Relaxed structures from a DFT study of Cl substituting for Al at the coincidence interface of RuAl(110) with N-terminated TiN(111)

They can include metastable forms and reference structures, such as a clean host or a free molecule. Learned potentials proposed many of the starting structures, and made any amorphous part.

A slab (Al77ClN84Ru78Ti63), relaxed in r2SCAN with the first 68 atoms held:
303
Lattice="-2.9827 8.4365 0 -17.8964 -4.2182 0 0 0 32.23" pbc="T T F"
Ti -1.321 0.802 12.336
Ti -6.276 -0.769 12.412
Ti -9.238 -0.168 12.442
Ti -15.205 1.019 12.412
Ti -4.257 1.421 12.355
Ti -18.213 1.636 12.414
Ti -8.235 4.855 12.425
Ti -11.225 5.445 12.398
Ti -3.301 6.458 12.401
Ti -11.24 -2.417 12.469
Ti -17.233 -1.185 12.519
Ti -12.188 0.432 12.473
Ti -7.21 2.055 12.483
Ti -10.185 2.658 12.524
Ti -13.209 3.204 12.53
Ti -16.2 3.789 12.487
Ti -5.223 4.242 12.515
Ti -19.212 4.401 12.464
Ti -6.272 7.06 12.455
Ti -14.247 -1.791 12.582
Ti -2.273 3.633 12.556
N -3.921 3.05 13.396
N -17.866 3.3 13.392
N -6.909 3.782 13.394
N -1.998 5.39 13.387
N -2.969 8.17 13.4
N -2.942 0.342 13.499
N -0.981 2.365 13.473
N -14.887 2.618 13.476
N -9.933 4.431 13.505
N -4.916 5.973 13.455
N -12.853 -2.908 13.636
N -15.898 -2.361 13.563
N -10.828 -0.698 13.597
N -16.986 0.495 13.564
N -5.899 0.877 13.577
N -8.864 1.602 13.601
N -11.845 2.06 13.577
N -12.892 4.904 13.593
N -7.933 -1.406 13.687
N -13.88 -0.031 13.684
N -7.905 6.545 13.69
Ru -12.301 -0.96 15.003
Ru -15.267 -0.964 15.062
Ru -9.402 -0.799 15.101
Ru -6.415 -0.804 15.058
Al -1.974 1.276 15.077
Ru -9.4 3.31 15.141
Ru -12.399 3.364 15.148
Al -10.833 5.459 15.139
Al -16.813 -3.007 15.232
Ru -18.279 -0.886 15.155
Al -13.861 1.266 15.199
Al -10.934 1.277 15.225
Ru -6.46 3.392 15.242
Ru -6.472 7.604 15.171
Al -13.825 -3.034 15.338
Al -16.813 1.253 15.299
Al -7.927 1.266 15.298
Al -4.974 1.277 15.258
Ru -18.278 3.332 15.291
Ru -3.528 3.348 15.3
Ru -15.349 3.351 15.258
Al -13.794 5.417 15.286
Al -1.943 5.439 15.27
Al -7.901 5.463 15.307
Al -4.966 5.511 15.307
Ru -3.383 7.598 15.253
N -15.862 -2.291 6.54
N -7.933 -1.292 6.541
N -2.956 0.321 6.501
N -16.857 0.518 6.537
N -5.948 0.921 6.52
N -8.925 1.518 6.55
N -0.954 2.533 6.513
N -3.948 3.134 6.51
N -17.85 3.335 6.534
N -6.937 3.728 6.523
N -9.92 4.326 6.541
N -1.95 5.341 6.513
N -4.942 5.941 6.506
N -7.933 6.54 6.518
N -2.943 8.158 6.506
N -12.888 -2.898 6.559
N -10.907 -0.689 6.56
N -13.879 -0.087 6.559
N -11.898 2.117 6.564
N -14.872 2.725 6.558
N -12.898 4.931 6.558
Ti -2.617 2.022 7.248
Ti -4.607 7.643 7.237
Ti -14.542 -3.407 7.305
Ti -17.523 -2.799 7.265
Ti -9.581 -1.805 7.302
Ti -12.555 -1.201 7.317
Ti -15.535 -0.594 7.3
Ti -4.616 -0.192 7.252
Ti -18.522 0.012 7.269
Ti -7.596 0.407 7.294
Ti -10.57 1.007 7.322
Ti -13.548 1.609 7.317
Ti -16.531 2.217 7.289
Ti -5.604 2.622 7.269
Ti -19.515 2.822 7.255
Ti -8.588 3.219 7.293
Ti -11.57 3.818 7.309
Ti -14.55 4.423 7.317
Ti -3.614 4.832 7.263
Ti -6.6 5.428 7.265
Ti -9.584 6.028 7.278
N -17.191 -1.181 8.83
N -6.275 -0.77 8.814
N -9.256 -0.168 8.844
N -1.297 0.831 8.792
N -4.285 1.433 8.798
N -18.181 1.627 8.824
N -7.264 2.037 8.829
N -2.278 3.647 8.799
N -16.194 3.843 8.845
N -5.276 4.248 8.796
N -19.182 4.445 8.815
N -8.261 4.843 8.814
N -11.241 5.444 8.837
N -3.276 6.45 8.797
N -6.273 7.054 8.795
N -11.236 -2.387 8.858
N -14.208 -1.79 8.858
N -12.23 0.42 8.861
N -15.201 1.017 8.852
N -10.243 2.634 8.852
N -13.215 3.235 8.858
Ti -2.968 0.285 9.873
Ti -16.838 0.489 9.937
Ti -5.959 0.9 9.931
Ti -0.97 2.509 9.912
Ti -3.957 3.105 9.932
Ti -17.835 3.295 9.937
Ti -9.91 4.327 9.944
Ti -1.953 5.312 9.922
Ti -4.971 5.923 9.925
Ti -7.962 6.531 9.937
Ti -2.923 8.119 9.873
Ti -12.879 -2.907 9.996
Ti -15.857 -2.312 9.978
Ti -7.937 -1.312 9.962
Ti -10.868 -0.714 9.985
Ti -13.839 -0.125 9.979
Ti -8.911 1.513 9.996
Ti -11.892 2.108 9.993
Ti -14.867 2.703 9.969
Ti -6.926 3.719 9.95
Ti -12.897 4.932 9.97
N -17.523 -2.856 11.131
N -2.616 1.968 11.119
N -19.529 2.787 11.119
N -3.614 4.775 11.133
N -6.596 5.405 11.148
N -4.628 7.589 11.108
N -9.574 -1.839 11.206
N -12.56 -1.253 11.249
N -15.541 -0.674 11.231
N -4.614 -0.253 11.157
N -18.524 -0.066 11.171
N -7.584 0.371 11.21
N -10.566 0.978 11.226
N -13.549 1.544 11.21
N -16.536 2.158 11.172
N -5.601 2.583 11.156
N -8.591 3.196 11.189
N -11.568 3.767 11.205
N -14.53 4.357 11.218
N -17.51 4.993 11.196
N -9.571 6.003 11.165
Ru -12.369 1.201 17.229
Ru -0.47 1.227 17.229
Ru -3.415 1.257 17.245
Ru -9.419 5.465 17.229
Ru -15.364 -2.992 17.284
Al -16.829 -0.887 17.311
Al -13.862 -0.892 17.31
Al -10.889 -0.878 17.33
Al -7.872 -0.871 17.348
Al -4.927 -0.865 17.34
Ru -18.329 1.229 17.278
Ru -15.32 1.2 17.252
Ru -9.407 1.202 17.278
Ru -6.419 1.23 17.289
Al -13.821 3.34 17.315
Al -10.876 3.334 17.274
Al -7.936 3.339 17.345
Al -1.893 3.349 17.335
Ru -3.436 5.449 17.285
Ru -15.322 5.468 17.301
Ru -12.341 5.482 17.256
Ru -6.437 5.461 17.319
Al -4.968 7.562 17.327
Al -19.856 3.336 17.374
Al -16.821 3.338 17.387
Al -4.947 3.353 17.415
Al -16.86 -2.989 19.376
Al -13.86 -2.992 19.412
Ru -18.33 -0.879 19.413
Ru -15.351 -0.88 19.404
Ru -12.372 -0.88 19.416
Ru -9.391 -0.881 19.427
Ru -6.404 -0.878 19.43
Al -16.835 1.234 19.398
Al -13.85 1.23 19.397
Al -10.891 1.226 19.402
Al -7.913 1.23 19.413
Al -4.913 1.238 19.388
Al -1.935 1.235 19.376
Ru -18.345 3.345 19.439
Ru -15.334 3.34 19.418
Ru -12.358 3.336 19.389
Ru -9.409 3.336 19.405
Ru -6.43 3.337 19.446
Ru -3.418 3.339 19.437
Al -13.84 5.446 19.416
Al -7.925 5.447 19.412
Al -4.923 5.447 19.421
Al -10.876 5.451 19.409
Al -1.938 5.452 19.415
Ru -6.415 7.561 19.429
Ru -3.442 7.563 19.428
Ru -18.323 -2.989 21.494
Ru -15.361 -2.992 21.522
Al -16.838 -0.873 21.521
Al -13.868 -0.883 21.526
Al -10.882 -0.884 21.529
Al -7.902 -0.882 21.527
Ru -18.337 1.233 21.526
Ru -15.347 1.23 21.524
Ru -12.371 1.225 21.532
Ru -9.396 1.226 21.533
Ru -6.411 1.222 21.522
Ru -3.436 1.229 21.496
Al -19.855 3.334 21.547
Al -16.838 3.337 21.515
Al -13.85 3.336 21.515
Al -10.885 3.337 21.522
Al -7.919 3.338 21.529
Al -4.923 3.344 21.523
Al -1.924 3.346 21.513
Ru -15.352 5.447 21.533
Ru -12.369 5.445 21.536
Ru -9.389 5.45 21.541
Ru -6.414 5.455 21.542
Ru -3.437 5.455 21.543
Al -4.922 7.561 21.539
Al -4.899 -0.88 21.558
Al -1.921 1.257 23.506
Al -16.848 -2.981 23.616
Al -13.871 -2.984 23.634
Ru -18.339 -0.876 23.613
Ru -15.362 -0.877 23.626
Ru -12.374 -0.881 23.622
Ru -9.387 -0.885 23.624
Ru -6.406 -0.886 23.62
Al -16.848 1.232 23.625
Al -13.867 1.228 23.641
Al -10.878 1.226 23.646
Al -7.897 1.224 23.634
Al -4.924 1.227 23.607
Ru -18.34 3.342 23.61
Ru -15.358 3.338 23.614
Ru -12.375 3.333 23.621
Ru -9.392 3.335 23.626
Ru -6.412 3.333 23.622
Ru -3.417 3.338 23.608
Al -13.864 5.444 23.642
Al -10.884 5.439 23.645
Al -7.883 5.452 23.645
Al -1.942 5.462 23.625
Al -4.928 5.427 23.652
Ru -6.374 7.589 23.698
Ru -3.457 7.575 23.686
Ru -3.268 1.169 25.614
Ru -0.599 1.218 25.635
Ru -15.373 -2.982 25.723
Al -16.904 -0.915 25.704
Al -13.869 -0.871 25.71
Al -10.871 -0.874 25.709
Al -7.902 -0.912 25.709
Al -4.952 -0.909 25.718
Ru -15.387 1.217 25.726
Ru -12.372 1.225 25.73
Ru -9.359 1.235 25.732
Ru -6.395 1.195 25.722
Ru -18.341 1.252 25.708
Al -4.872 3.249 25.651
Al -16.846 3.349 25.698
Al -13.882 3.323 25.706
Al -10.881 3.326 25.712
Al -7.849 3.349 25.706
Al -19.802 3.364 25.708
Al -1.972 3.438 25.677
Ru -12.382 5.431 25.735
Ru -9.381 5.423 25.72
Ru -15.364 5.455 25.725
Ru -3.48 5.502 25.748
Ru -6.367 5.454 25.773
Cl -4.927 6.605 27.267

A slab (Al77ClN84Ru78Ti63), relaxed in r2SCAN with the first 68 atoms held:
303
Lattice="-2.9827 8.4365 0 -17.8964 -4.2182 0 0 0 32.23" pbc="T T F"
Ti -1.321 0.802 12.336
Ti -6.276 -0.769 12.412
Ti -9.238 -0.168 12.442
Ti -15.205 1.019 12.412
Ti -4.257 1.421 12.355
Ti -18.213 1.636 12.414
Ti -8.235 4.855 12.425
Ti -11.225 5.445 12.398
Ti -3.301 6.458 12.401
Ti -11.24 -2.417 12.469
Ti -17.233 -1.185 12.519
Ti -12.188 0.432 12.473
Ti -7.21 2.055 12.483
Ti -10.185 2.658 12.524
Ti -13.209 3.204 12.53
Ti -16.2 3.789 12.487
Ti -5.223 4.242 12.515
Ti -19.212 4.401 12.464
Ti -6.272 7.06 12.455
Ti -14.247 -1.791 12.582
Ti -2.273 3.633 12.556
N -3.921 3.05 13.396
N -17.866 3.3 13.392
N -6.909 3.782 13.394
N -1.998 5.39 13.387
N -2.969 8.17 13.4
N -2.942 0.342 13.499
N -0.981 2.365 13.473
N -14.887 2.618 13.476
N -9.933 4.431 13.505
N -4.916 5.973 13.455
N -12.853 -2.908 13.636
N -15.898 -2.361 13.563
N -10.828 -0.698 13.597
N -16.986 0.495 13.564
N -5.899 0.877 13.577
N -8.864 1.602 13.601
N -11.845 2.06 13.577
N -12.892 4.904 13.593
N -7.933 -1.406 13.687
N -13.88 -0.031 13.684
N -7.905 6.545 13.69
Ru -12.301 -0.96 15.003
Ru -15.267 -0.964 15.062
Ru -9.402 -0.799 15.101
Ru -6.415 -0.804 15.058
Al -1.974 1.276 15.077
Ru -9.4 3.31 15.141
Ru -12.399 3.364 15.148
Al -10.833 5.459 15.139
Al -16.813 -3.007 15.232
Ru -18.279 -0.886 15.155
Al -13.861 1.266 15.199
Al -10.934 1.277 15.225
Ru -6.46 3.392 15.242
Ru -6.472 7.604 15.171
Al -13.825 -3.034 15.338
Al -16.813 1.253 15.299
Al -7.927 1.266 15.298
Al -4.974 1.277 15.258
Ru -18.278 3.332 15.291
Ru -3.528 3.348 15.3
Ru -15.349 3.351 15.258
Al -13.794 5.417 15.286
Al -1.943 5.439 15.27
Al -7.901 5.463 15.307
Al -4.966 5.511 15.307
Ru -3.383 7.598 15.253
Cl -2.963 0.318 4.746
N -15.869 -2.295 6.54
N -7.939 -1.293 6.54
N -2.961 0.306 6.452
N -16.852 0.517 6.534
N -5.953 0.911 6.528
N -8.929 1.521 6.547
N -0.966 2.533 6.52
N -3.933 3.126 6.514
N -17.845 3.333 6.532
N -6.931 3.732 6.523
N -9.922 4.322 6.537
N -1.943 5.34 6.514
N -4.93 5.946 6.511
N -7.942 6.549 6.524
N -2.943 8.144 6.514
N -12.889 -2.899 6.558
N -10.91 -0.689 6.558
N -13.88 -0.089 6.558
N -11.901 2.115 6.561
N -14.869 2.724 6.556
N -12.899 4.929 6.556
Ti -14.537 -3.407 7.309
Ti -17.518 -2.798 7.275
Ti -9.589 -1.808 7.305
Ti -12.556 -1.202 7.32
Ti -15.531 -0.596 7.303
Ti -4.706 -0.214 7.32
Ti -18.507 0.021 7.28
Ti -7.621 0.404 7.305
Ti -10.576 1.006 7.325
Ti -13.549 1.607 7.32
Ti -2.599 2.089 7.312
Ti -16.522 2.217 7.293
Ti -5.606 2.626 7.276
Ti -19.492 2.815 7.268
Ti -8.591 3.22 7.296
Ti -11.576 3.814 7.311
Ti -14.55 4.422 7.319
Ti -3.599 4.83 7.275
Ti -6.601 5.432 7.271
Ti -9.605 6.018 7.285
Ti -4.534 7.59 7.302
N -17.194 -1.184 8.823
N -6.264 -0.767 8.796
N -9.251 -0.165 8.836
N -1.314 0.827 8.78
N -15.202 1.017 8.847
N -4.276 1.426 8.787
N -18.186 1.626 8.814
N -7.261 2.038 8.825
N -10.241 2.635 8.848
N -2.287 3.642 8.778
N -16.194 3.842 8.841
N -5.279 4.244 8.79
N -19.185 4.445 8.812
N -8.259 4.843 8.81
N -11.235 5.445 8.831
N -3.29 6.455 8.776
N -6.272 7.059 8.79
N -11.233 -2.387 8.854
N -14.209 -1.79 8.852
N -12.229 0.421 8.857
N -13.213 3.235 8.855
Ti -2.966 0.283 9.878
Ti -16.836 0.488 9.941
Ti -5.96 0.903 9.949
Ti -0.965 2.506 9.931
Ti -3.964 3.101 9.946
Ti -17.834 3.295 9.94
Ti -6.927 3.718 9.947
Ti -9.91 4.326 9.946
Ti -1.954 5.308 9.934
Ti -4.978 5.919 9.939
Ti -2.919 8.122 9.891
Ti -12.877 -2.907 9.998
Ti -15.854 -2.311 9.978
Ti -7.93 -1.309 9.968
Ti -10.865 -0.714 9.986
Ti -13.838 -0.126 9.983
Ti -8.912 1.515 9.997
Ti -11.893 2.107 9.994
Ti -14.867 2.703 9.971
Ti -12.893 4.934 9.97
Ti -7.958 6.525 9.954
N -17.522 -2.856 11.132
N -2.616 1.971 11.122
N -19.53 2.787 11.119
N -3.615 4.774 11.133
N -4.627 7.587 11.111
N -9.574 -1.838 11.205
N -12.558 -1.253 11.248
N -15.54 -0.675 11.23
N -4.616 -0.254 11.162
N -18.527 -0.064 11.17
N -7.585 0.372 11.211
N -10.565 0.978 11.226
N -13.548 1.545 11.21
N -16.536 2.159 11.171
N -5.604 2.584 11.159
N -8.591 3.195 11.189
N -11.567 3.767 11.204
N -14.529 4.358 11.217
N -17.509 4.993 11.194
N -6.595 5.403 11.15
N -9.571 6.001 11.166
Ru -12.37 1.202 17.231
Ru -0.47 1.226 17.227
Ru -3.415 1.257 17.243
Ru -9.422 5.466 17.225
Ru -15.364 -2.991 17.284
Al -16.828 -0.886 17.312
Al -13.862 -0.891 17.311
Al -10.89 -0.877 17.332
Al -4.926 -0.864 17.343
Ru -18.326 1.231 17.274
Ru -15.319 1.202 17.252
Ru -9.408 1.202 17.28
Ru -6.421 1.23 17.289
Al -13.822 3.342 17.317
Al -10.878 3.335 17.275
Al -7.939 3.338 17.344
Al -1.892 3.35 17.335
Ru -3.436 5.45 17.279
Ru -15.323 5.47 17.303
Ru -12.343 5.483 17.257
Ru -6.438 5.461 17.312
Al -4.968 7.562 17.331
Al -7.874 -0.87 17.351
Al -19.856 3.337 17.377
Al -16.821 3.34 17.389
Al -4.947 3.352 17.416
Al -16.855 -2.986 19.375
Al -13.861 -2.989 19.415
Ru -18.328 -0.88 19.414
Ru -15.35 -0.877 19.407
Ru -12.374 -0.878 19.42
Ru -9.391 -0.879 19.433
Ru -6.404 -0.874 19.434
Al -19.822 1.235 19.395
Al -16.833 1.235 19.396
Al -13.851 1.233 19.401
Al -10.893 1.227 19.406
Al -7.913 1.231 19.417
Al -4.915 1.241 19.388
Al -1.937 1.235 19.376
Ru -18.343 3.348 19.444
Ru -15.336 3.344 19.423
Ru -12.359 3.338 19.393
Ru -9.412 3.335 19.406
Ru -6.434 3.339 19.444
Ru -3.415 3.341 19.434
Al -13.841 5.449 19.42
Al -7.939 5.448 19.39
Al -4.922 5.449 19.404
Al -10.878 5.453 19.408
Ru -6.417 7.563 19.435
Ru -3.441 7.567 19.434
Ru -18.319 -2.992 21.493
Ru -15.363 -2.987 21.526
Al -16.84 -0.871 21.527
Al -13.87 -0.879 21.532
Al -10.884 -0.881 21.533
Al -7.894 -0.877 21.539
Ru -18.333 1.236 21.518
Ru -15.349 1.235 21.529
Ru -12.373 1.229 21.538
Ru -9.398 1.226 21.537
Ru -6.41 1.23 21.528
Ru -3.44 1.23 21.499
Al -16.845 3.342 21.527
Al -13.849 3.341 21.52
Al -10.883 3.339 21.528
Al -7.92 3.336 21.533
Al -4.923 3.345 21.514
Al -1.923 3.344 21.516
Ru -15.354 5.45 21.538
Ru -12.366 5.45 21.54
Ru -9.392 5.452 21.535
Ru -6.439 5.46 21.498
Ru -3.414 5.46 21.502
Al -4.922 7.561 21.548
Al -4.904 -0.872 21.573
Al -19.85 3.339 21.563
Al -1.922 1.271 23.483
Al -4.935 5.415 23.485
Al -16.851 -2.979 23.62
Al -13.876 -2.98 23.64
Ru -18.346 -0.871 23.625
Ru -15.368 -0.872 23.632
Ru -12.376 -0.877 23.627
Ru -9.385 -0.882 23.627
Ru -6.393 -0.883 23.642
Al -19.821 1.24 23.605
Al -16.857 1.24 23.63
Al -13.87 1.234 23.649
Al -7.891 1.224 23.637
Al -4.923 1.225 23.611
Ru -18.354 3.349 23.631
Ru -15.359 3.345 23.617
Ru -12.372 3.339 23.625
Ru -9.383 3.334 23.637
Ru -6.403 3.334 23.627
Ru -3.427 3.344 23.612
Al -13.863 5.449 23.646
Al -7.899 5.445 23.629
Al -10.878 1.228 23.654
Al -10.872 5.443 23.651
Ru -6.359 7.571 23.744
Ru -3.475 7.553 23.741
Ru -3.237 1.135 25.604
Ru -0.627 1.197 25.625
Ru -6.224 5.477 25.633
Ru -3.614 5.55 25.599
Ru -15.378 -2.975 25.731
Al -16.918 -0.916 25.711
Al -13.875 -0.866 25.713
Al -10.866 -0.863 25.709
Al -7.905 -0.901 25.71
Ru -15.397 1.221 25.73
Ru -12.375 1.231 25.738
Ru -9.351 1.246 25.737
Ru -6.393 1.195 25.733
Ru -18.348 1.271 25.728
Al -4.859 3.21 25.679
Al -13.885 3.328 25.704
Al -10.878 3.33 25.716
Al -16.843 3.366 25.699
Al -7.83 3.378 25.715
Al -1.991 3.476 25.678
Ru -12.376 5.436 25.737
Ru -9.373 5.437 25.742
Ru -15.36 5.467 25.73
Al -4.922 -0.915 25.766
Al -19.822 3.373 25.761

A slab (Al77ClN84Ru78Ti63), relaxed in r2SCAN with the first 68 atoms held:
303
Lattice="-2.9827 8.4365 0 -17.8964 -4.2182 0 0 0 32.23" pbc="T T F"
Ti -1.321 0.802 12.336
Ti -6.276 -0.769 12.412
Ti -9.238 -0.168 12.442
Ti -15.205 1.019 12.412
Ti -4.257 1.421 12.355
Ti -18.213 1.636 12.414
Ti -8.235 4.855 12.425
Ti -11.225 5.445 12.398
Ti -3.301 6.458 12.401
Ti -11.24 -2.417 12.469
Ti -17.233 -1.185 12.519
Ti -12.188 0.432 12.473
Ti -7.21 2.055 12.483
Ti -10.185 2.658 12.524
Ti -13.209 3.204 12.53
Ti -16.2 3.789 12.487
Ti -5.223 4.242 12.515
Ti -19.212 4.401 12.464
Ti -6.272 7.06 12.455
Ti -14.247 -1.791 12.582
Ti -2.273 3.633 12.556
N -3.921 3.05 13.396
N -17.866 3.3 13.392
N -6.909 3.782 13.394
N -1.998 5.39 13.387
N -2.969 8.17 13.4
N -2.942 0.342 13.499
N -0.981 2.365 13.473
N -14.887 2.618 13.476
N -9.933 4.431 13.505
N -4.916 5.973 13.455
N -12.853 -2.908 13.636
N -15.898 -2.361 13.563
N -10.828 -0.698 13.597
N -16.986 0.495 13.564
N -5.899 0.877 13.577
N -8.864 1.602 13.601
N -11.845 2.06 13.577
N -12.892 4.904 13.593
N -7.933 -1.406 13.687
N -13.88 -0.031 13.684
N -7.905 6.545 13.69
Ru -12.301 -0.96 15.003
Ru -15.267 -0.964 15.062
Ru -9.402 -0.799 15.101
Ru -6.415 -0.804 15.058
Al -1.974 1.276 15.077
Ru -9.4 3.31 15.141
Ru -12.399 3.364 15.148
Al -10.833 5.459 15.139
Al -16.813 -3.007 15.232
Ru -18.279 -0.886 15.155
Al -13.861 1.266 15.199
Al -10.934 1.277 15.225
Ru -6.46 3.392 15.242
Ru -6.472 7.604 15.171
Al -13.825 -3.034 15.338
Al -16.813 1.253 15.299
Al -7.927 1.266 15.298
Al -4.974 1.277 15.258
Ru -18.278 3.332 15.291
Ru -3.528 3.348 15.3
Ru -15.349 3.351 15.258
Al -13.794 5.417 15.286
Al -1.943 5.439 15.27
Al -7.901 5.463 15.307
Al -4.966 5.511 15.307
Ru -3.383 7.598 15.253
Cl -4.608 7.648 3.445
Ti -4.607 7.653 5.646
N -2.964 0.339 6.384
N -4.93 5.947 6.383
N -2.933 8.158 6.383
N -7.923 -1.29 6.547
N -16.873 0.514 6.546
N -5.924 0.925 6.529
N -0.957 2.528 6.514
N -3.922 3.15 6.533
N -17.873 3.329 6.54
N -6.916 3.757 6.535
N -9.913 4.335 6.547
N -1.95 5.34 6.519
N -7.918 6.547 6.519
N -12.9 -2.899 6.562
N -15.892 -2.3 6.552
N -10.907 -0.686 6.562
N -13.892 -0.091 6.564
N -8.911 1.529 6.556
N -11.899 2.118 6.566
N -14.883 2.723 6.562
N -12.9 4.933 6.56
Ti -17.568 -2.847 7.249
Ti -4.567 -0.19 7.228
Ti -2.604 1.984 7.236
Ti -19.563 2.834 7.232
Ti -3.63 4.882 7.245
Ti -6.547 5.478 7.239
Ti -14.561 -3.409 7.306
Ti -9.577 -1.801 7.3
Ti -12.559 -1.201 7.313
Ti -15.551 -0.606 7.305
Ti -18.526 0.01 7.293
Ti -7.576 0.414 7.293
Ti -10.56 1.013 7.319
Ti -13.555 1.607 7.314
Ti -16.547 2.219 7.293
Ti -5.585 2.635 7.274
Ti -8.567 3.235 7.294
Ti -11.568 3.82 7.307
Ti -14.556 4.424 7.314
Ti -9.576 6.034 7.287
N -17.188 -1.173 8.84
N -6.284 -0.769 8.823
N -9.257 -0.165 8.845
N -1.28 0.887 8.845
N -4.259 1.427 8.779
N -18.17 1.62 8.834
N -7.256 2.042 8.828
N -2.258 3.65 8.823
N -16.201 3.842 8.845
N -5.262 4.275 8.772
N -19.208 4.439 8.793
N -8.272 4.843 8.826
N -11.243 5.445 8.838
N -6.335 7.037 8.849
N -11.24 -2.387 8.858
N -14.216 -1.791 8.858
N -12.233 0.42 8.861
N -15.201 1.018 8.856
N -10.244 2.635 8.854
N -13.218 3.235 8.858
N -3.22 6.409 8.851
Ti -2.924 0.279 9.804
Ti -2.963 8.115 9.814
Ti -16.834 0.496 9.94
Ti -5.956 0.9 9.927
Ti -0.965 2.522 9.918
Ti -3.939 3.113 9.937
Ti -17.843 3.289 9.937
Ti -9.913 4.325 9.944
Ti -1.961 5.318 9.925
Ti -4.978 5.952 9.866
Ti -7.961 6.531 9.938
Ti -12.888 -2.909 9.992
Ti -15.872 -2.312 9.98
Ti -7.94 -1.307 9.962
Ti -10.871 -0.713 9.982
Ti -13.84 -0.127 9.977
Ti -8.911 1.517 9.995
Ti -11.894 2.108 9.994
Ti -14.865 2.705 9.968
Ti -6.927 3.727 9.951
Ti -12.898 4.934 9.967
N -17.519 -2.856 11.137
N -2.619 1.966 11.12
N -5.595 2.586 11.148
N -19.527 2.791 11.122
N -3.612 4.77 11.137
N -6.593 5.406 11.147
N -4.628 7.594 11.093
N -9.578 -1.838 11.205
N -12.561 -1.254 11.248
N -15.539 -0.677 11.232
N -4.619 -0.249 11.159
N -18.507 -0.064 11.192
N -7.58 0.373 11.209
N -10.567 0.978 11.226
N -13.551 1.544 11.21
N -16.537 2.163 11.173
N -8.589 3.196 11.188
N -11.571 3.766 11.205
N -14.532 4.358 11.217
N -17.514 4.993 11.192
N -9.579 6.004 11.17
Ru -12.37 1.202 17.23
Ru -0.47 1.226 17.227
Ru -3.415 1.257 17.243
Ru -9.422 5.466 17.225
Ru -15.364 -2.992 17.284
Al -16.829 -0.886 17.312
Al -13.863 -0.891 17.311
Al -10.889 -0.877 17.332
Al -4.926 -0.863 17.342
Ru -18.326 1.231 17.273
Ru -15.319 1.202 17.252
Ru -9.408 1.203 17.279
Ru -6.42 1.23 17.289
Al -13.822 3.342 17.317
Al -10.878 3.334 17.275
Al -7.938 3.338 17.344
Al -1.892 3.35 17.335
Ru -15.323 5.47 17.303
Ru -12.343 5.483 17.257
Ru -6.438 5.462 17.313
Ru -3.436 5.451 17.278
Al -4.968 7.563 17.331
Al -7.874 -0.87 17.351
Al -19.855 3.337 17.376
Al -16.82 3.34 17.389
Al -4.948 3.353 17.415
Al -16.855 -2.987 19.374
Al -13.861 -2.99 19.415
Ru -18.328 -0.88 19.414
Ru -15.35 -0.877 19.407
Ru -12.374 -0.878 19.419
Ru -9.391 -0.879 19.432
Ru -6.404 -0.874 19.434
Al -19.822 1.235 19.395
Al -16.833 1.235 19.395
Al -13.851 1.233 19.4
Al -10.893 1.226 19.405
Al -7.913 1.231 19.416
Al -4.915 1.241 19.388
Al -1.937 1.235 19.376
Ru -18.343 3.348 19.444
Ru -15.336 3.343 19.423
Ru -12.359 3.338 19.393
Ru -9.412 3.334 19.406
Ru -6.434 3.338 19.444
Ru -3.415 3.341 19.434
Al -13.841 5.448 19.419
Al -7.939 5.447 19.39
Al -4.922 5.449 19.404
Al -10.878 5.452 19.407
Ru -6.417 7.563 19.435
Ru -3.441 7.567 19.434
Ru -18.319 -2.992 21.493
Ru -15.363 -2.988 21.525
Al -16.841 -0.871 21.526
Al -13.87 -0.88 21.531
Al -10.884 -0.881 21.532
Al -7.894 -0.877 21.538
Ru -18.334 1.236 21.518
Ru -15.35 1.234 21.529
Ru -12.373 1.228 21.538
Ru -9.398 1.226 21.537
Ru -6.41 1.23 21.528
Ru -3.44 1.23 21.499
Al -16.846 3.342 21.527
Al -13.849 3.34 21.519
Al -10.883 3.339 21.528
Al -7.92 3.335 21.533
Al -4.923 3.345 21.514
Al -1.924 3.344 21.516
Ru -15.354 5.449 21.537
Ru -12.366 5.449 21.54
Ru -9.391 5.452 21.535
Ru -6.439 5.46 21.497
Ru -3.415 5.46 21.502
Al -4.922 7.562 21.548
Al -4.904 -0.872 21.573
Al -19.851 3.339 21.562
Al -1.922 1.271 23.484
Al -4.936 5.416 23.485
Al -16.852 -2.979 23.62
Al -13.876 -2.98 23.639
Ru -18.346 -0.87 23.625
Ru -15.368 -0.872 23.631
Ru -12.376 -0.878 23.627
Ru -9.385 -0.883 23.626
Ru -6.393 -0.883 23.642
Al -19.822 1.241 23.605
Al -16.857 1.24 23.63
Al -13.87 1.233 23.649
Al -7.891 1.224 23.637
Al -4.923 1.225 23.61
Ru -18.354 3.349 23.631
Ru -15.36 3.345 23.616
Ru -12.372 3.338 23.625
Ru -9.383 3.333 23.637
Ru -6.403 3.334 23.627
Ru -3.427 3.344 23.613
Al -13.863 5.449 23.646
Al -7.898 5.445 23.629
Al -10.877 1.228 23.654
Al -10.872 5.443 23.651
Ru -6.358 7.573 23.743
Ru -3.476 7.553 23.74
Ru -3.239 1.138 25.605
Ru -0.625 1.202 25.626
Ru -6.226 5.476 25.634
Ru -3.614 5.551 25.599
Ru -15.379 -2.975 25.731
Al -16.918 -0.914 25.711
Al -13.875 -0.866 25.712
Al -10.866 -0.864 25.708
Al -7.904 -0.901 25.709
Ru -15.397 1.22 25.729
Ru -12.375 1.23 25.737
Ru -9.352 1.244 25.737
Ru -6.392 1.194 25.733
Ru -18.349 1.271 25.728
Al -4.86 3.211 25.679
Al -13.884 3.328 25.703
Al -10.878 3.329 25.715
Al -16.843 3.366 25.699
Al -7.83 3.377 25.715
Al -1.992 3.478 25.678
Ru -12.375 5.435 25.736
Ru -9.372 5.436 25.741
Ru -15.36 5.465 25.73
Al -4.921 -0.916 25.765
Al -19.823 3.374 25.759
